Relaxed structures from a DFT study of the D022 Al3Nb(112) / 2.4 O atoms per nm² / D022 Al3Nb(112) junction

They can include metastable forms and reference structures, such as a clean host or a free molecule. Learned potentials proposed many of the starting structures, and made any amorphous part.

The stack (Al90Nb30O2), relaxed in r2SCAN under constraints:
122
Lattice="7.4268 0 0 -2.9747 11.1157 0 0 0 34" pbc="T T F"
Al 1.241 0.658 6.5
Nb 5.944 1.584 6.5
Al 3.221 2.51 6.5
Al 0.497 3.437 6.5
Al 5.201 4.363 6.5
Nb 2.477 5.289 6.5
Al -0.246 6.216 6.5
Al 4.457 7.142 6.5
Al 1.734 8.068 6.5
Nb -0.99 8.995 6.5
Al 3.713 9.921 6.5
Al 0.99 10.847 6.5
Al 6.934 0.526 8.792
Al 4.211 1.453 8.792
Nb 1.487 2.379 8.792
Al 6.191 3.305 8.792
Al 3.467 4.231 8.792
Al 0.744 5.158 8.792
Nb 5.447 6.084 8.792
Al 2.723 7.01 8.792
Al 0 7.937 8.792
Al 4.703 8.863 8.792
Nb 1.98 9.789 8.792
Al -0.744 10.716 8.792
Al 5.201 0.407 11.086
Al 2.474 1.33 11.081
Al -0.252 2.256 11.087
Nb 4.442 3.188 11.108
Al 1.716 4.115 11.089
Al -1.003 5.033 11.088
Al 3.697 5.961 11.094
Nb 0.975 6.887 11.109
Al -1.744 7.81 11.087
Al 2.965 8.737 11.079
Al 0.239 9.665 11.084
Nb -2.475 10.591 11.086
Nb 3.476 0.292 13.394
Al 0.754 1.212 13.382
Al 5.465 2.111 13.364
Al 2.693 3.073 13.37
Nb -0.037 3.994 13.416
Al 4.674 4.901 13.391
Al 1.953 5.831 13.398
Al -0.778 6.759 13.396
Nb 3.938 7.674 13.387
Al 1.227 8.605 13.369
Al -1.479 9.518 13.366
Al 3.251 10.458 13.362
Al 1.735 0.09 15.616
Nb 6.543 0.984 15.604
Al 3.645 2.053 15.632
Al 1.55 10.247 15.597
Al 0.921 2.979 15.719
Al 5.616 3.954 15.736
Nb 2.916 4.8 15.713
Al 0.199 5.739 15.711
Al 4.888 6.68 15.71
Al 2.192 7.562 15.696
Nb -0.522 8.496 15.703
Al 4.206 9.411 15.683
O 5.172 2.233 16.75
O 3.129 0.795 16.971
Al 7.381 0.05 18.004
Al 1.121 4.732 18.04
Nb 5.85 5.648 18.019
Al 3.136 6.581 18.026
Al 0.439 7.463 18.012
Al 5.129 8.404 18.011
Nb 2.411 9.344 18.01
Al -0.289 10.189 17.986
Al 4.656 0.976 18.089
Nb 1.759 2.044 18.119
Al 6.567 2.938 18.107
Al 3.778 3.897 18.125
Al 0.122 1.816 20.341
Nb 4.826 2.736 20.328
Nb 1.389 6.469 20.336
Al -1.321 7.384 20.326
Al 3.375 8.313 20.324
Al 0.654 9.242 20.331
Nb -2.062 10.15 20.306
Al 2.837 0.917 20.358
Al 2.077 3.686 20.36
Al -0.62 4.625 20.356
Al 4.1 5.539 20.353
Al 2.634 11.071 20.352
Al 1.128 0.771 22.635
Al 5.829 1.697 22.641
Al 3.102 2.62 22.637
Nb 0.377 3.552 22.636
Al 5.089 4.478 22.639
Al 2.363 5.406 22.643
Al -0.355 6.333 22.636
Nb 4.353 7.256 22.613
Al 1.631 8.182 22.628
Al -1.096 9.11 22.634
Al 3.612 10.028 22.633
Nb 0.886 10.955 22.615
Nb 6.816 0.648 24.931
Al 4.093 1.574 24.931
Al 1.369 2.5 24.931
Al 6.073 3.427 24.931
Nb 3.349 4.353 24.931
Al 0.626 5.279 24.931
Al 5.329 6.206 24.931
Al 2.605 7.132 24.931
Nb -0.118 8.058 24.931
Al 4.585 8.985 24.931
Al 1.862 9.911 24.931
Al -0.862 10.837 24.931
Al 5.083 0.516 27.222
Nb 2.359 1.443 27.222
Al -0.364 2.369 27.222
Al 4.339 3.295 27.222
Al 1.615 4.221 27.222
Nb -1.108 5.148 27.222
Al 3.595 6.074 27.222
Al 0.872 7 27.222
Al -1.852 7.927 27.222
Nb 2.852 8.853 27.222
Al 0.128 9.779 27.222
Al -2.595 10.706 27.222

The stack (Al90Nb30O2), relaxed in r2SCAN under constraints:
122
Lattice="7.4268 0 0 -2.9747 11.1157 0 0 0 34" pbc="T T F"
Al 1.241 0.658 6.5
Nb 5.944 1.584 6.5
Al 3.221 2.51 6.5
Al 0.497 3.437 6.5
Al 5.201 4.363 6.5
Nb 2.477 5.289 6.5
Al -0.246 6.216 6.5
Al 4.457 7.142 6.5
Al 1.734 8.068 6.5
Nb -0.99 8.995 6.5
Al 3.713 9.921 6.5
Al 0.99 10.847 6.5
Al 6.934 0.526 8.792
Al 4.211 1.453 8.792
Nb 1.487 2.379 8.792
Al 6.191 3.305 8.792
Al 3.467 4.231 8.792
Al 0.744 5.158 8.792
Nb 5.447 6.084 8.792
Al 2.723 7.01 8.792
Al 0 7.937 8.792
Al 4.703 8.863 8.792
Nb 1.98 9.789 8.792
Al -0.744 10.716 8.792
Al 5.192 0.407 11.086
Al 2.465 1.334 11.085
Al -0.263 2.266 11.081
Nb 4.442 3.192 11.098
Al 1.722 4.116 11.094
Al -0.997 5.036 11.092
Al 3.698 5.963 11.091
Nb 0.982 6.887 11.104
Al -1.742 7.801 11.083
Al 2.961 8.742 11.087
Al 0.239 9.665 11.083
Nb -2.489 10.595 11.089
Al -1.456 9.461 13.322
Nb 3.441 0.286 13.396
Al 0.705 1.236 13.359
Al 5.421 2.146 13.364
Al 2.713 3.066 13.381
Nb -0.011 3.982 13.421
Al 4.684 4.924 13.387
Al 1.973 5.826 13.4
Al -0.743 6.744 13.408
Nb 3.949 7.675 13.386
Al 1.242 8.6 13.382
Al 3.217 10.467 13.379
Al 1.686 0.019 15.439
Nb 6.341 1.07 15.578
Al 3.734 2.073 15.72
Al 1.042 2.849 15.669
Al 5.655 3.912 15.675
Nb 2.954 4.817 15.72
Al 0.259 5.705 15.728
Al 4.948 6.646 15.699
Al 2.232 7.568 15.697
Nb -0.486 8.438 15.668
Al 4.188 9.407 15.68
Al 1.507 10.297 15.65
O 1.797 0.214 17.206
O 0.196 1.984 17.185
Al 0.11 0.124 17.961
Al 4.74 1.065 18.04
Al 4.033 3.881 18.04
Nb -1.422 5.678 18.043
Al 3.275 6.632 18.044
Al 0.57 7.51 18.013
Al -2.172 8.437 18.009
Nb 2.536 9.41 18.028
Al 1.331 4.805 18.09
Al -0.129 10.202 18.135
Nb 2.163 2.08 18.186
Al -0.795 3.086 18.194
Al 3.543 8.377 20.344
Al 5.798 0.034 20.352
Al 3.088 0.912 20.359
Al 0.356 1.894 20.431
Nb 5.055 2.812 20.359
Al 2.304 3.757 20.415
Al -0.421 4.7 20.405
Al 4.283 5.604 20.365
Nb 1.566 6.531 20.365
Al -1.162 7.455 20.36
Al 0.837 9.28 20.405
Nb -1.91 10.217 20.384
Nb 4.533 7.32 22.648
Al 1.329 0.834 22.684
Al 6.026 1.761 22.678
Al 3.302 2.683 22.678
Nb 0.577 3.621 22.674
Al 5.275 4.549 22.673
Al 2.556 5.473 22.678
Al -0.173 6.405 22.675
Al 1.818 8.246 22.678
Al -0.923 9.178 22.685
Al 3.785 10.099 22.664
Nb 1.068 11.021 22.663
Nb 7.001 0.718 24.972
Al 4.277 1.644 24.972
Al 1.554 2.57 24.972
Al 6.257 3.497 24.972
Nb 3.533 4.423 24.972
Al 0.81 5.349 24.972
Al 5.513 6.276 24.972
Al 2.79 7.202 24.972
Nb 0.066 8.128 24.972
Al 4.77 9.054 24.972
Al 2.046 9.981 24.972
Al -0.677 10.907 24.972
Al 5.267 0.586 27.264
Nb 2.544 1.512 27.264
Al -0.18 2.439 27.264
Al 4.523 3.365 27.264
Al 1.8 4.291 27.264
Nb -0.924 5.218 27.264
Al 3.78 6.144 27.264
Al 1.056 7.07 27.264
Al -1.667 7.997 27.264
Nb 3.036 8.923 27.264
Al 0.312 9.849 27.264
Al -2.411 10.776 27.264

The stack (Al90Nb30O2), relaxed in r2SCAN under constraints:
122
Lattice="7.4268 0 0 -2.9747 11.1157 0 0 0 34" pbc="T T F"
Al 1.241 0.658 6.5
Nb 5.944 1.584 6.5
Al 3.221 2.51 6.5
Al 0.497 3.437 6.5
Al 5.201 4.363 6.5
Nb 2.477 5.289 6.5
Al -0.246 6.216 6.5
Al 4.457 7.142 6.5
Al 1.734 8.068 6.5
Nb -0.99 8.995 6.5
Al 3.713 9.921 6.5
Al 0.99 10.847 6.5
Al 6.934 0.526 8.792
Al 4.211 1.453 8.792
Nb 1.487 2.379 8.792
Al 6.191 3.305 8.792
Al 3.467 4.231 8.792
Al 0.744 5.158 8.792
Nb 5.447 6.084 8.792
Al 2.723 7.01 8.792
Al 0 7.937 8.792
Al 4.703 8.863 8.792
Nb 1.98 9.789 8.792
Al -0.744 10.716 8.792
Al 5.191 0.408 11.075
Al 2.475 1.328 11.086
Al -0.255 2.259 11.078
Nb 4.44 3.196 11.091
Al 1.721 4.113 11.094
Al -0.999 5.037 11.082
Al 3.693 5.963 11.093
Nb 0.977 6.892 11.117
Al -1.738 7.814 11.089
Al 2.958 8.743 11.088
Al 0.244 9.662 11.096
Nb -2.479 10.589 11.086
Al 5.404 2.164 13.336
Al 3.216 10.485 13.334
Nb 3.47 0.263 13.408
Al 0.764 1.197 13.357
Al 2.699 3.059 13.393
Nb -0.02 3.988 13.384
Al 4.678 4.909 13.391
Al 1.95 5.826 13.416
Al -0.758 6.752 13.4
Nb 3.932 7.682 13.417
Al 1.235 8.622 13.426
Al -1.473 9.532 13.37
Nb 6.43 1.177 15.528
Al 4.303 9.224 15.562
Al 1.729 0.169 15.672
Al 3.672 2.004 15.68
Al 0.934 2.947 15.722
Al 5.643 3.842 15.685
Nb 2.909 4.755 15.723
Al 0.192 5.676 15.716
Al 4.911 6.558 15.723
Al 2.154 7.473 15.744
Nb -0.549 8.479 15.733
Al 1.419 10.386 15.827
O 3.282 10.322 16.535
O 5.974 1.309 17.613
Nb 1.916 1.834 18.021
Al 1.171 4.636 18.048
Nb 5.847 5.501 18.048
Al -0.412 10.132 18.032
Al 7.226 0.023 18.053
Al -0.762 2.884 18.107
Al 3.839 3.708 18.084
Al 3.117 6.453 18.053
Al 0.348 7.365 18.083
Al 5.085 8.249 18.089
Nb 2.292 9.12 18.155
Al 4.396 0.837 18.287
Nb -2.16 10.025 20.334
Al 2.75 0.81 20.442
Al 0.076 1.697 20.402
Nb 4.784 2.635 20.448
Al 2.074 3.557 20.376
Al -0.656 4.488 20.404
Al 4.058 5.398 20.384
Nb 1.34 6.306 20.377
Al -1.384 7.24 20.386
Al 3.296 8.17 20.412
Al 0.578 9.104 20.369
Al 2.563 10.928 20.421
Al 1.07 0.635 22.691
Al 5.774 1.561 22.711
Al 3.058 2.495 22.693
Nb 0.336 3.414 22.678
Al 5.038 4.34 22.689
Al 2.314 5.271 22.69
Al -0.407 6.192 22.688
Nb 4.299 7.118 22.672
Al 1.566 8.046 22.682
Al -1.155 8.973 22.674
Al 3.549 9.892 22.688
Nb 0.818 10.82 22.685
Nb 6.758 0.517 24.985
Al 4.035 1.443 24.985
Al 1.311 2.369 24.985
Al 6.015 3.295 24.985
Nb 3.291 4.222 24.985
Al 0.568 5.148 24.985
Al 5.271 6.074 24.985
Al 2.547 7.001 24.985
Nb -0.176 7.927 24.985
Al 4.527 8.853 24.985
Al 1.804 9.78 24.985
Al -0.92 10.706 24.985
Al 5.025 0.385 27.277
Nb 2.301 1.311 27.277
Al -0.422 2.238 27.277
Al 4.281 3.164 27.277
Al 1.558 4.09 27.277
Nb -1.166 5.017 27.277
Al 3.537 5.943 27.277
Al 0.814 6.869 27.277
Al -1.91 7.795 27.277
Nb 2.794 8.722 27.277
Al 0.07 9.648 27.277
Al -2.653 10.574 27.277

The stack (Al90Nb30O2), relaxed in r2SCAN under constraints:
122
Lattice="7.4268 0 0 -2.9747 11.1157 0 0 0 34" pbc="T T F"
Al 1.241 0.658 6.5
Nb 5.944 1.584 6.5
Al 3.221 2.51 6.5
Al 0.497 3.437 6.5
Al 5.201 4.363 6.5
Nb 2.477 5.289 6.5
Al -0.246 6.216 6.5
Al 4.457 7.142 6.5
Al 1.734 8.068 6.5
Nb -0.99 8.995 6.5
Al 3.713 9.921 6.5
Al 0.99 10.847 6.5
Al 6.934 0.526 8.792
Al 4.211 1.453 8.792
Nb 1.487 2.379 8.792
Al 6.191 3.305 8.792
Al 3.467 4.231 8.792
Al 0.744 5.158 8.792
Nb 5.447 6.084 8.792
Al 2.723 7.01 8.792
Al 0 7.937 8.792
Al 4.703 8.863 8.792
Nb 1.98 9.789 8.792
Al -0.744 10.716 8.792
Al 5.191 0.399 11.089
Al 2.473 1.323 11.077
Al -0.261 2.251 11.084
Nb 4.448 3.185 11.112
Al 1.733 4.105 11.082
Al -0.996 5.036 11.08
Al 3.721 5.959 11.089
Nb 0.986 6.887 11.093
Al -1.745 7.823 11.077
Al 2.965 8.736 11.091
Al 0.236 9.667 11.089
Nb -2.492 10.597 11.101
Al 2.044 5.801 13.328
Al -0.756 6.787 13.329
Nb 3.444 0.275 13.385
Al 0.722 1.182 13.377
Al 5.44 2.09 13.379
Al 2.733 3.033 13.389
Nb -0.02 3.979 13.405
Al 4.717 4.918 13.428
Nb 3.965 7.677 13.42
Al 1.227 8.598 13.372
Al -1.518 9.554 13.379
Al 3.185 10.451 13.396
Al 0.41 5.625 15.46
Al 1.016 2.805 15.64
Nb -0.534 8.559 15.621
Al 1.678 0.114 15.697
Nb 6.362 1.024 15.702
Al 3.677 1.97 15.721
Al 5.684 3.751 15.685
Nb 2.944 4.764 15.721
Al 2.201 7.593 15.682
Al 4.164 9.403 15.71
Al 1.413 10.334 15.698
Al 4.862 6.713 15.855
O -0.703 6.53 16.559
O -0.587 4.171 17.182
Al 4.523 0.874 18.035
Nb 1.843 1.791 18.038
Al 1.114 4.523 18.014
Al 2.988 6.467 18.044
Nb 2.275 9.23 18.021
Al -0.422 10.149 18.013
Al 4.311 11.044 18.018
Al 6.542 2.58 18.079
Al 3.759 3.663 18.078
Al 0.176 7.445 18.065
Al 4.953 8.344 18.106
Nb 5.618 5.541 18.225
Al 2.779 0.76 20.343
Nb 4.755 2.611 20.339
Nb 1.224 6.307 20.31
Al 2.527 10.953 20.334
Al 0.057 1.684 20.377
Al 1.993 3.534 20.351
Al -0.753 4.49 20.425
Al 3.94 5.415 20.377
Al -1.484 7.253 20.377
Al 3.22 8.18 20.35
Al 0.519 9.107 20.353
Nb -2.193 10.038 20.356
Al 2.997 2.489 22.646
Nb 0.275 3.409 22.647
Al 1.5 8.048 22.647
Nb 0.769 10.824 22.633
Al 1.025 0.632 22.657
Al 5.719 1.564 22.656
Al 4.963 4.346 22.667
Al 2.235 5.274 22.651
Al -0.482 6.199 22.66
Nb 4.213 7.126 22.658
Al -1.22 8.973 22.658
Al 3.484 9.9 22.65
Nb 6.695 0.515 24.951
Al 3.971 1.441 24.951
Al 1.248 2.368 24.951
Al 5.951 3.294 24.951
Nb 3.228 4.22 24.951
Al 0.504 5.146 24.951
Al 5.207 6.073 24.951
Al 2.484 6.999 24.951
Nb -0.24 7.925 24.951
Al 4.464 8.852 24.951
Al 1.74 9.778 24.951
Al -0.983 10.704 24.951
Al 4.961 0.383 27.243
Nb 2.238 1.31 27.243
Al -0.486 2.236 27.243
Al 4.218 3.162 27.243
Al 1.494 4.089 27.243
Nb -1.229 5.015 27.243
Al 3.474 5.941 27.243
Al 0.75 6.867 27.243
Al -1.973 7.794 27.243
Nb 2.73 8.72 27.243
Al 0.007 9.646 27.243
Al -2.717 10.573 27.243

The stack (Al90Nb30O2), relaxed in r2SCAN under constraints:
122
Lattice="7.4268 0 0 -2.9747 11.1157 0 0 0 34" pbc="T T F"
Al 1.241 0.658 6.5
Nb 5.944 1.584 6.5
Al 3.221 2.51 6.5
Al 0.497 3.437 6.5
Al 5.201 4.363 6.5
Nb 2.477 5.289 6.5
Al -0.246 6.216 6.5
Al 4.457 7.142 6.5
Al 1.734 8.068 6.5
Nb -0.99 8.995 6.5
Al 3.713 9.921 6.5
Al 0.99 10.847 6.5
Al 6.934 0.526 8.792
Al 4.211 1.453 8.792
Nb 1.487 2.379 8.792
Al 6.191 3.305 8.792
Al 3.467 4.231 8.792
Al 0.744 5.158 8.792
Nb 5.447 6.084 8.792
Al 2.723 7.01 8.792
Al 0 7.937 8.792
Al 4.703 8.863 8.792
Nb 1.98 9.789 8.792
Al -0.744 10.716 8.792
Al 5.19 0.411 11.097
Al 2.469 1.332 11.091
Al -0.261 2.261 11.091
Nb 4.444 3.187 11.107
Al 1.726 4.11 11.094
Al -1.002 5.035 11.086
Al 3.703 5.961 11.095
Nb 0.983 6.884 11.091
Al -1.743 7.817 11.082
Al 2.954 8.746 11.091
Al 0.237 9.67 11.085
Nb -2.492 10.6 11.091
Al -1.512 9.555 13.346
Nb 3.456 0.282 13.405
Al 0.724 1.215 13.383
Al 5.429 2.136 13.403
Al 2.711 3.059 13.397
Nb -0.014 3.983 13.389
Al 4.684 4.907 13.397
Al 1.966 5.835 13.399
Al -0.764 6.728 13.364
Nb 3.94 7.692 13.397
Al 1.211 8.605 13.378
Al 3.203 10.476 13.392
Nb -0.575 8.427 15.544
Al 1.698 0.199 15.665
Nb 6.458 1.126 15.688
Al 3.703 2.023 15.704
Al 0.983 2.951 15.686
Al 5.677 3.858 15.703
Nb 2.948 4.797 15.721
Al 0.224 5.705 15.699
Al 4.92 6.625 15.718
Al 2.209 7.568 15.708
Al 4.202 9.432 15.701
Al 1.509 10.31 15.695
O 1.142 10.552 17.481
O -0.603 8.826 17.631
Al 4.741 1.075 18.017
Nb 1.937 1.944 18.036
Al -0.726 2.85 18.033
Al 3.932 3.758 18.05
Al 1.223 4.671 18.038
Nb 5.932 5.532 18.032
Al 3.209 6.49 18.044
Al 0.522 7.416 18.005
Al 7.369 0.138 18.088
Al 5.175 8.218 18.082
Nb 2.681 9.257 18.124
Al -0.441 10.463 18.248
Al 2.943 0.901 20.435
Al 0.24 1.788 20.386
Nb 4.953 2.691 20.355
Al 2.225 3.634 20.37
Al -0.493 4.547 20.366
Al 4.217 5.46 20.366
Nb 1.485 6.401 20.359
Al -1.217 7.307 20.394
Al 3.495 8.23 20.425
Al 0.757 9.176 20.445
Nb -1.98 10.119 20.446
Al 2.723 11.034 20.388
Al 1.238 0.718 22.696
Al 5.946 1.642 22.684
Al 3.22 2.575 22.689
Nb 0.499 3.494 22.668
Al 5.208 4.417 22.674
Al 2.48 5.343 22.68
Al -0.241 6.263 22.681
Nb 4.467 7.186 22.68
Al 1.742 8.121 22.698
Al -0.983 9.049 22.715
Al 3.716 9.977 22.692
Nb 0.992 10.909 22.696
Nb 6.928 0.59 24.986
Al 4.205 1.517 24.986
Al 1.481 2.443 24.986
Al 6.185 3.369 24.986
Nb 3.461 4.295 24.986
Al 0.738 5.222 24.986
Al 5.441 6.148 24.986
Al 2.718 7.074 24.986
Nb -0.006 8.001 24.986
Al 4.697 8.927 24.986
Al 1.974 9.853 24.986
Al -0.75 10.78 24.986
Al 5.195 0.459 27.278
Nb 2.471 1.385 27.278
Al -0.252 2.311 27.278
Al 4.451 3.238 27.278
Al 1.728 4.164 27.278
Nb -0.996 5.09 27.278
Al 3.707 6.017 27.278
Al 0.984 6.943 27.278
Al -1.74 7.869 27.278
Nb 2.964 8.795 27.278
Al 0.24 9.722 27.278
Al -2.483 10.648 27.278

The stack (Al90Nb30O2), relaxed in r2SCAN under constraints:
122
Lattice="7.4268 0 0 -2.9747 11.1157 0 0 0 34" pbc="T T F"
Al 1.241 0.658 6.5
Nb 5.944 1.584 6.5
Al 3.221 2.51 6.5
Al 0.497 3.437 6.5
Al 5.201 4.363 6.5
Nb 2.477 5.289 6.5
Al -0.246 6.216 6.5
Al 4.457 7.142 6.5
Al 1.734 8.068 6.5
Nb -0.99 8.995 6.5
Al 3.713 9.921 6.5
Al 0.99 10.847 6.5
Al 6.934 0.526 8.792
Al 4.211 1.453 8.792
Nb 1.487 2.379 8.792
Al 6.191 3.305 8.792
Al 3.467 4.231 8.792
Al 0.744 5.158 8.792
Nb 5.447 6.084 8.792
Al 2.723 7.01 8.792
Al 0 7.937 8.792
Al 4.703 8.863 8.792
Nb 1.98 9.789 8.792
Al -0.744 10.716 8.792
Al 5.19 0.411 11.088
Al 2.471 1.334 11.089
Al -0.258 2.262 11.088
Nb 4.45 3.183 11.099
Al 1.727 4.104 11.088
Al -0.998 5.038 11.088
Al 3.706 5.961 11.089
Nb 0.982 6.889 11.089
Al -1.743 7.816 11.084
Al 2.959 8.743 11.087
Al 0.236 9.67 11.086
Nb -2.489 10.602 11.091
Nb 3.455 0.276 13.403
Al 0.732 1.226 13.379
Al 5.45 2.12 13.392
Al 2.727 3.045 13.398
Nb -0.005 3.977 13.383
Al 4.709 4.899 13.382
Al 2.002 5.785 13.353
Al -0.751 6.753 13.372
Nb 3.933 7.696 13.399
Al 1.219 8.615 13.38
Al -1.508 9.545 13.351
Al 3.222 10.476 13.361
Nb -0.591 8.457 15.543
Al 2.211 7.437 15.59
Al 1.578 10.274 15.588
Al 1.695 0.195 15.657
Nb 6.438 1.118 15.695
Al 3.734 1.988 15.714
Al 0.993 2.95 15.692
Al 5.704 3.859 15.692
Nb 2.992 4.739 15.659
Al 0.229 5.721 15.682
Al 4.947 6.612 15.666
Al 4.222 9.475 15.722
O 0.712 9.497 17.02
O 2.187 7.595 17.459
Al 0.147 0.135 18.039
Nb 2.014 1.999 18.044
Al 4.083 3.742 18.035
Al 1.296 4.699 17.99
Nb -1.472 5.731 18.027
Al 0.455 7.642 17.985
Al -2.187 8.473 18.038
Al 4.835 1.091 18.081
Al -0.651 2.899 18.051
Al 3.365 6.387 18.074
Nb 2.608 9.593 18.161
Al -0.193 10.456 18.261
Al 0.376 5.87 20.319
Nb 6.561 1.243 20.409
Al 3.835 2.159 20.395
Al 1.088 3.096 20.355
Al 5.804 4.012 20.371
Nb 3.073 4.935 20.374
Al 5.041 6.803 20.352
Nb -0.374 8.65 20.385
Al 4.341 9.568 20.398
Al 1.598 10.522 20.412
Al 1.821 0.336 20.475
Al 2.357 7.731 20.461
Nb 3.587 0.447 22.684
Al 0.859 1.386 22.709
Al 5.578 2.294 22.695
Al 2.839 3.223 22.68
Nb 0.122 4.156 22.657
Al 4.835 5.076 22.679
Al 2.114 5.987 22.695
Al -0.613 6.91 22.667
Nb 4.09 7.848 22.68
Al 1.369 8.783 22.707
Al -1.357 9.693 22.706
Al 3.345 10.63 22.69
Al 5.335 0.568 24.984
Al 2.612 1.495 24.984
Al -0.112 2.421 24.984
Nb 4.592 3.347 24.984
Al 1.868 4.274 24.984
Al -0.855 5.2 24.984
Al 3.848 6.126 24.984
Nb 1.125 7.052 24.984
Al -1.599 7.979 24.984
Al 3.104 8.905 24.984
Al 0.381 9.831 24.984
Nb -2.343 10.758 24.984
Al 7.069 0.7 27.276
Al 4.346 1.626 27.276
Nb 1.622 2.552 27.276
Al 6.325 3.479 27.276
Al 3.602 4.405 27.276
Al 0.878 5.331 27.276
Nb 5.582 6.258 27.276
Al 2.858 7.184 27.276
Al 0.135 8.11 27.276
Al 4.838 9.037 27.276
Nb 2.115 9.963 27.276
Al -0.609 10.889 27.276

The stack (Al90Nb30O2), relaxed in r2SCAN under constraints:
122
Lattice="7.4268 0 0 -2.9747 11.1157 0 0 0 34" pbc="T T F"
Al 1.241 0.658 6.5
Nb 5.944 1.584 6.5
Al 3.221 2.51 6.5
Al 0.497 3.437 6.5
Al 5.201 4.363 6.5
Nb 2.477 5.289 6.5
Al -0.246 6.216 6.5
Al 4.457 7.142 6.5
Al 1.734 8.068 6.5
Nb -0.99 8.995 6.5
Al 3.713 9.921 6.5
Al 0.99 10.847 6.5
Al 6.934 0.526 8.792
Al 4.211 1.453 8.792
Nb 1.487 2.379 8.792
Al 6.191 3.305 8.792
Al 3.467 4.231 8.792
Al 0.744 5.158 8.792
Nb 5.447 6.084 8.792
Al 2.723 7.01 8.792
Al 0 7.937 8.792
Al 4.703 8.863 8.792
Nb 1.98 9.789 8.792
Al -0.744 10.716 8.792
Al 5.192 0.402 11.093
Al 2.474 1.322 11.082
Al -0.256 2.254 11.086
Nb 4.454 3.178 11.099
Al 1.73 4.106 11.077
Al -0.997 5.035 11.075
Al 3.715 5.96 11.083
Nb 0.978 6.893 11.1
Al -1.746 7.825 11.086
Al 2.958 8.743 11.083
Al 0.233 9.666 11.098
Nb -2.489 10.594 11.113
Al 2.032 5.796 13.326
Nb 3.444 0.265 13.406
Al 0.729 1.185 13.373
Al 5.449 2.109 13.389
Al 2.744 3.044 13.363
Nb -0.001 3.98 13.362
Al 4.718 4.904 13.403
Al -0.784 6.768 13.364
Nb 3.941 7.705 13.388
Al 1.214 8.6 13.394
Al -1.505 9.534 13.408
Al 3.187 10.461 13.401
Al 0.343 5.77 15.517
Al 1.071 2.818 15.574
Nb 3.028 4.762 15.619
Al 1.698 0.133 15.717
Nb 6.396 1.09 15.739
Al 3.714 1.996 15.701
Al 5.74 3.829 15.703
Al 4.893 6.684 15.697
Al 2.202 7.594 15.688
Nb -0.539 8.485 15.731
Al 4.164 9.43 15.722
Al 1.438 10.34 15.71
O -0.36 4.721 16.85
Al 1.145 4.38 17.856
Al 4.576 0.914 18.047
Nb 1.866 1.879 18.044
Al 3.887 3.685 18.011
Al 3.144 6.608 17.974
Nb 2.381 9.352 18.04
Al -0.349 10.218 18.047
Al 4.38 11.106 18.041
Al 6.543 2.633 18.129
Al 0.357 7.519 18.096
Al 5.089 8.382 18.078
Nb 5.636 5.657 18.151
O 1.446 6.047 18.311
Al 3.345 8.209 20.331
Al 2.838 0.825 20.376
Al 0.124 1.723 20.419
Nb 4.827 2.645 20.364
Al 2.081 3.586 20.394
Al -0.647 4.507 20.363
Al 4.043 5.44 20.397
Al -1.397 7.296 20.39
Al 0.612 9.166 20.384
Nb -2.099 10.085 20.366
Al 2.603 11.004 20.367
Nb 1.33 6.363 20.469
Al 1.104 0.681 22.69
Al 5.799 1.608 22.688
Al 3.079 2.533 22.678
Nb 0.351 3.46 22.67
Al 5.057 4.39 22.679
Al 2.344 5.301 22.713
Al -0.41 6.243 22.692
Nb 4.3 7.177 22.681
Al 1.593 8.117 22.685
Al -1.138 9.026 22.685
Al 3.571 9.948 22.674
Nb 0.847 10.877 22.663
Nb 6.778 0.565 24.983
Al 4.054 1.491 24.983
Al 1.331 2.417 24.983
Al 6.034 3.344 24.983
Nb 3.311 4.27 24.983
Al 0.587 5.196 24.983
Al 5.291 6.123 24.983
Al 2.567 7.049 24.983
Nb -0.156 7.975 24.983
Al 4.547 8.902 24.983
Al 1.823 9.828 24.983
Al -0.9 10.754 24.983
Al 5.044 0.433 27.275
Nb 2.321 1.36 27.275
Al -0.403 2.286 27.275
Al 4.301 3.212 27.275
Al 1.577 4.138 27.275
Nb -1.146 5.065 27.275
Al 3.557 5.991 27.275
Al 0.834 6.917 27.275
Al -1.89 7.844 27.275
Nb 2.813 8.77 27.275
Al 0.09 9.696 27.275
Al -2.634 10.623 27.275
